Relaxed surfaces of Ca3YS4 (Pmmm)

Miller indices refer to the conventional cell with roughly a = 4.0 Å, b = 5.6 Å, c = 8.0 Å. A slab's termination, or an adsorbate's site, needn't be the most stable one. Unless it was free, the lattice is the bulk crystal's, which may come from another functional.

A (010) slab (9 Ca, 12 S and 3 Y atoms), relaxed in r2SCAN with the first 8 atoms held:
24
Lattice="3.9716 0 0 0 8.0015 0 0 0 29.3711" pbc="T T F"
Ca 0 0 13.278
S 1.986 2.046 13.278
Y 0 4.001 13.278
S 1.986 5.955 13.278
S 0 0 16.093
Ca 1.986 1.989 16.093
S 0 4.001 16.093
Ca 1.986 6.013 16.093
S 1.986 2.066 7.564
S 1.986 5.936 7.564
Ca 0 0 7.708
Y 0 4.001 7.848
S 0 0 10.445
Ca 1.986 1.984 10.467
S 0 4.001 10.494
Ca 1.986 6.017 10.467
Ca 0 0 18.917
S 1.986 2.041 18.916
Y 0 4.001 18.885
S 1.986 5.96 18.916
Ca 1.986 1.986 21.675
S 0 4.001 21.702
Ca 1.986 6.015 21.675
S 0 0 21.794

A (102) slab (12 Ca, 16 S and 4 Y atoms), relaxed in r2SCAN:
32
Lattice="5.6284 0 0 0 11.2746 0 0 0 23.8207" pbc="T T F"
S 2.814 0.035 7.65
S 0 2.775 7.588
S 2.814 5.687 7.586
Ca 2.814 2.873 7.735
S 0 8.558 7.668
Ca 0 5.689 7.753
Ca 2.814 8.489 7.766
Y 0 0.023 7.893
S 0 0.033 10.525
Ca 2.814 0.059 10.525
Ca 0 2.898 10.481
S 2.814 2.878 10.483
S 0 5.722 10.506
Ca 2.814 5.695 10.465
Y 0 8.498 10.529
S 2.814 8.515 10.523
Ca 0 0.065 13.34
S 2.814 0.085 13.337
S 0 2.93 13.296
Ca 2.814 2.904 13.296
Y 0 5.74 13.292
S 2.814 5.723 13.297
S 0 8.515 13.315
Ca 2.814 8.542 13.356
Y 0 2.94 15.927
Ca 2.814 0.09 16.085
Ca 2.814 5.748 16.054
Ca 0 8.549 16.068
S 0 0.188 16.232
S 2.814 2.928 16.171
S 0 5.679 16.153
S 2.814 8.551 16.235
